Relaxed surfaces of CuBi (Pmma)

Miller indices refer to the conventional cell with roughly a = 5.2 Å, b = 4.2 Å, c = 7.8 Å. A slab's termination, or an adsorbate's site, needn't be the most stable one. Unless it was free, the lattice is the bulk crystal's, which may come from another functional.

A (001) slab (8 Bi and 8 Cu atoms), relaxed in r2SCAN:
16
Lattice="4.2483 0 0 0 5.1343 0 0 0 27.6891" pbc="T T F"
Bi 0 3.851 7.259
Bi 2.124 1.284 7.698
Cu 2.124 3.851 9.123
Cu 0 0.003 9.729
Cu 0 2.564 9.729
Cu 2.124 1.284 10.361
Bi 2.124 3.851 11.797
Bi 0 1.284 12.227
Bi 0 3.851 15.462
Bi 2.124 1.284 15.892
Cu 2.124 3.851 17.328
Cu 0 2.57 17.96
Cu 0 5.131 17.96
Cu 2.124 1.284 18.566
Bi 2.124 3.851 19.992
Bi 0 1.284 20.431
